Relaxed structures from a DFT study of Ti on Al's site next to interstitial H in AlN (P63mc)

They can include metastable forms, forms that only their symmetry keeps from distorting, and reference structures, such as a clean host or a free molecule. Many lattices were held, and may come from another functional. Learned potentials proposed many of the starting structures, and made any amorphous part.

A supercell with the defect (35 Al, 1 H, 36 N and 1 Ti atoms), relaxed in r2SCAN:
73
Lattice="-7.7678 -2.6908 -4.9789 7.7678 2.6908 -4.9789 4.6607 -8.0725 4.9789" pbc="T T T"
N 1.57 -0.889 -8.079
N -1.555 -0.901 -8.045
Al 0.026 -1.799 -7.534
N -3.215 -1.791 -5.651
N 0.106 -1.788 -5.651
N -1.553 -4.557 -5.621
N 1.524 -4.472 -5.551
N 4.648 -4.484 -5.57
N 3.119 -1.8 -5.565
N 4.665 0.898 -5.553
Al 1.538 -6.265 -4.974
Al 4.647 -6.273 -4.974
Al -3.029 -3.569 -4.952
Al 3.088 -3.59 -4.972
Ti -1.555 -1.038 -4.998
Al 1.6 -0.883 -4.977
Al 4.67 -0.908 -4.989
Al 6.217 1.804 -4.98
Al -0.076 -3.566 -4.95
H -1.552 -2.643 -4.385
N -4.67 -6.285 -3.073
N -1.556 -6.28 -3.082
N 1.553 -6.285 -3.074
N 4.661 -6.284 -3.076
N 7.773 -6.283 -3.085
N 3.114 -3.59 -3.072
N 6.214 -3.607 -3.098
N 1.557 -0.899 -3.076
N 4.663 -0.906 -3.099
N 7.765 -0.903 -3.097
N -3.124 -3.607 -3.038
N 0.026 -3.604 -3.036
N -1.551 -0.867 -3.026
Al 4.632 0.889 -2.554
Al -3.112 -7.17 -2.489
Al -0.004 -7.174 -2.493
Al 3.105 -7.173 -2.488
Al 6.215 -7.179 -2.494
Al -4.668 -4.497 -2.484
Al -1.55 -4.49 -2.478
Al 1.57 -4.494 -2.477
Al 4.663 -4.488 -2.487
Al 7.766 -4.486 -2.492
Al -3.118 -1.812 -2.468
Al 0.017 -1.809 -2.464
Al 3.122 -1.798 -2.476
Al 6.215 -1.814 -2.512
Al 9.307 -1.788 -2.472
N -1.577 -9.859 -0.597
N -0.006 -7.166 -0.593
N 3.103 -7.154 -0.583
N 6.219 -7.172 -0.594
N -1.546 -4.49 -0.586
N 1.565 -4.481 -0.582
N 4.66 -4.494 -0.59
N 7.772 -4.493 -0.596
N 10.863 -4.475 -0.577
N 0.008 -1.786 -0.572
N 3.139 -1.785 -0.579
Al -0.046 -8.95 -0.006
Al -1.563 -6.281 -0.007
Al 1.548 -6.267 0.008
Al 4.662 -6.276 0.002
Al 7.765 -6.272 -0.01
Al 0.008 -3.593 -0.009
Al 3.117 -3.581 0.005
Al 6.215 -3.609 -0.008
Al 1.583 -0.89 -0.011
N 1.546 -6.271 1.906
N 4.657 -6.273 1.899
N 7.748 -6.272 1.879
Al 6.205 -7.173 2.486
Al 3.101 -7.139 2.504

A supercell with the defect (35 Al, 1 H, 36 N and 1 Ti atoms), relaxed in HSE06:
73
Lattice="-7.7678 -2.6908 -4.9789 7.7678 2.6908 -4.9789 4.6607 -8.0725 4.9789" pbc="T T T"
N 1.569 -0.889 -8.079
N -1.555 -0.901 -8.047
Al 0.025 -1.798 -7.534
N -1.553 -4.552 -5.618
N 1.525 -4.473 -5.552
N 4.649 -4.484 -5.569
N -3.209 -1.789 -5.648
N 0.099 -1.786 -5.647
N 3.119 -1.8 -5.565
N 4.665 0.898 -5.554
Al 1.539 -6.265 -4.974
Al 4.647 -6.273 -4.975
Al -3.034 -3.57 -4.954
Al -0.071 -3.567 -4.951
Al 3.089 -3.59 -4.973
Ti -1.555 -1.042 -4.993
Al 1.6 -0.883 -4.978
Al 4.67 -0.908 -4.99
Al 6.217 1.804 -4.981
H -1.552 -2.636 -4.366
N -4.669 -6.285 -3.073
N -1.556 -6.28 -3.083
N 1.553 -6.286 -3.074
N 4.661 -6.284 -3.076
N 7.773 -6.283 -3.086
N 3.114 -3.59 -3.073
N 6.214 -3.606 -3.097
N 1.557 -0.899 -3.077
N 4.663 -0.906 -3.098
N 7.765 -0.903 -3.096
N -3.125 -3.607 -3.04
N 0.027 -3.605 -3.037
N -1.551 -0.864 -3.03
Al 4.632 0.89 -2.554
Al -3.111 -7.17 -2.489
Al -0.004 -7.174 -2.493
Al 3.105 -7.175 -2.488
Al 6.215 -7.179 -2.494
Al -4.668 -4.497 -2.485
Al -1.549 -4.489 -2.48
Al 1.571 -4.495 -2.477
Al 4.664 -4.488 -2.488
Al 7.766 -4.486 -2.493
Al -3.117 -1.812 -2.469
Al 0.016 -1.809 -2.465
Al 3.121 -1.798 -2.477
Al 6.215 -1.813 -2.511
Al 9.308 -1.788 -2.473
N -1.577 -9.86 -0.597
N -0.006 -7.167 -0.593
N 3.104 -7.162 -0.581
N 6.219 -7.172 -0.594
N -1.546 -4.489 -0.587
N 1.565 -4.483 -0.582
N 4.66 -4.495 -0.59
N 7.772 -4.492 -0.596
N 10.864 -4.475 -0.577
N 0.008 -1.786 -0.573
N 3.137 -1.786 -0.58
Al -0.046 -8.951 -0.007
Al -1.563 -6.281 -0.007
Al 1.548 -6.269 0.007
Al 4.661 -6.277 0.001
Al 7.765 -6.272 -0.01
Al 0.008 -3.594 -0.01
Al 3.116 -3.581 0.004
Al 6.215 -3.607 -0.009
Al 1.582 -0.891 -0.011
N 1.546 -6.271 1.906
N 4.657 -6.273 1.899
N 7.748 -6.272 1.879
Al 6.205 -7.173 2.485
Al 3.101 -7.138 2.504

A supercell with the defect (35 Al, 1 H, 36 N and 1 Ti atoms), relaxed in PBEsol:
73
Lattice="-7.7678 -2.6908 -4.9789 7.7678 2.6908 -4.9789 4.6607 -8.0725 4.9789" pbc="T T T"
N 1.569 -0.889 -8.079
N -1.556 -0.9 -8.047
Al 0.024 -1.799 -7.536
N -1.554 -4.554 -5.62
N 4.647 -4.484 -5.569
N -3.208 -1.79 -5.649
N 0.098 -1.786 -5.649
N 3.117 -1.8 -5.564
N 4.666 0.898 -5.555
N 1.522 -4.471 -5.549
Al 1.539 -6.264 -4.974
Al 4.647 -6.273 -4.974
Al -3.03 -3.569 -4.952
Al 3.088 -3.59 -4.972
Ti -1.555 -1.034 -5.004
Al 1.598 -0.883 -4.976
Al 4.67 -0.908 -4.992
Al 6.218 1.805 -4.982
Al -0.076 -3.566 -4.95
H -1.552 -2.639 -4.352
N -4.67 -6.286 -3.072
N -1.556 -6.28 -3.082
N 1.554 -6.286 -3.072
N 4.66 -6.284 -3.074
N 7.774 -6.284 -3.085
N 3.115 -3.59 -3.072
N 6.214 -3.608 -3.098
N 1.557 -0.9 -3.075
N 4.663 -0.907 -3.1
N 7.764 -0.904 -3.098
N -3.126 -3.609 -3.038
N 0.027 -3.606 -3.035
N -1.551 -0.863 -3.036
Al 4.633 0.889 -2.556
Al -3.112 -7.17 -2.489
Al -0.004 -7.175 -2.493
Al 3.105 -7.175 -2.486
Al 6.215 -7.18 -2.494
Al -4.671 -4.498 -2.484
Al -1.549 -4.489 -2.481
Al 1.572 -4.495 -2.476
Al 4.664 -4.489 -2.487
Al 7.766 -4.486 -2.492
Al -3.114 -1.812 -2.474
Al 0.013 -1.808 -2.47
Al 3.122 -1.798 -2.476
Al 6.214 -1.814 -2.514
Al 9.306 -1.788 -2.471
N -1.576 -9.859 -0.597
N -0.004 -7.166 -0.593
N 3.103 -7.162 -0.577
N 6.218 -7.172 -0.594
N -1.546 -4.49 -0.587
N 1.567 -4.482 -0.581
N 4.66 -4.495 -0.589
N 7.773 -4.492 -0.596
N 10.863 -4.475 -0.578
N 0.008 -1.785 -0.574
N 3.141 -1.784 -0.579
Al -0.044 -8.95 -0.005
Al -1.563 -6.281 -0.008
Al 1.548 -6.268 0.009
Al 4.662 -6.277 0.002
Al 7.766 -6.273 -0.012
Al 0.009 -3.593 -0.013
Al 3.118 -3.58 0.005
Al 6.215 -3.609 -0.008
Al 1.583 -0.89 -0.013
N 1.545 -6.27 1.907
N 4.658 -6.272 1.899
N 7.748 -6.272 1.879
Al 6.205 -7.173 2.485
Al 3.101 -7.138 2.502

A supercell with the defect (35 Al, 1 H, 36 N and 1 Ti atoms), relaxed in RPBE:
73
Lattice="-7.7678 -2.6908 -4.9789 7.7678 2.6908 -4.9789 4.6607 -8.0725 4.9789" pbc="T T T"
N 1.569 -0.889 -8.08
N -1.556 -0.9 -8.046
Al 0.025 -1.799 -7.538
N -3.215 -1.792 -5.652
N 0.105 -1.788 -5.651
N -1.553 -4.556 -5.621
N 4.647 -4.484 -5.569
N 3.119 -1.801 -5.564
N 4.666 0.898 -5.553
N 1.521 -4.471 -5.549
Al 1.538 -6.264 -4.974
Al 4.647 -6.272 -4.974
Al -3.03 -3.57 -4.952
Al 3.088 -3.591 -4.973
Ti -1.555 -1.034 -5.002
Al 1.6 -0.883 -4.975
Al 4.67 -0.909 -4.992
Al 6.218 1.805 -4.982
Al -0.076 -3.566 -4.949
H -1.552 -2.644 -4.36
N -4.671 -6.286 -3.072
N -1.556 -6.28 -3.082
N 1.553 -6.286 -3.073
N 4.661 -6.284 -3.074
N 7.775 -6.284 -3.085
N 3.115 -3.59 -3.072
N 6.214 -3.608 -3.098
N 1.557 -0.9 -3.075
N 4.663 -0.907 -3.1
N 7.764 -0.904 -3.098
N -3.127 -3.609 -3.037
N 0.029 -3.606 -3.034
N -1.551 -0.862 -3.026
Al 4.632 0.888 -2.558
Al -3.112 -7.17 -2.49
Al -0.004 -7.175 -2.493
Al 3.105 -7.174 -2.488
Al 6.215 -7.18 -2.494
Al -4.671 -4.498 -2.483
Al -1.549 -4.489 -2.481
Al 1.573 -4.496 -2.476
Al 4.664 -4.488 -2.487
Al 7.766 -4.487 -2.493
Al -3.115 -1.813 -2.472
Al 0.014 -1.809 -2.467
Al 3.122 -1.798 -2.476
Al 6.214 -1.814 -2.515
Al 9.306 -1.788 -2.471
N -1.578 -9.859 -0.597
N -0.004 -7.166 -0.593
N 3.103 -7.156 -0.58
N 6.218 -7.172 -0.594
N -1.545 -4.49 -0.587
N 1.567 -4.481 -0.581
N 4.66 -4.494 -0.589
N 7.773 -4.493 -0.596
N 10.862 -4.474 -0.576
N 0.008 -1.785 -0.572
N 3.141 -1.784 -0.578
Al -0.047 -8.95 -0.005
Al -1.563 -6.281 -0.009
Al 1.548 -6.266 0.008
Al 4.663 -6.276 0.002
Al 7.766 -6.272 -0.012
Al 0.009 -3.593 -0.013
Al 3.118 -3.58 0.005
Al 6.215 -3.609 -0.008
Al 1.584 -0.89 -0.014
N 1.545 -6.27 1.907
N 4.657 -6.272 1.899
N 7.747 -6.271 1.879
Al 6.205 -7.173 2.485
Al 3.101 -7.136 2.505
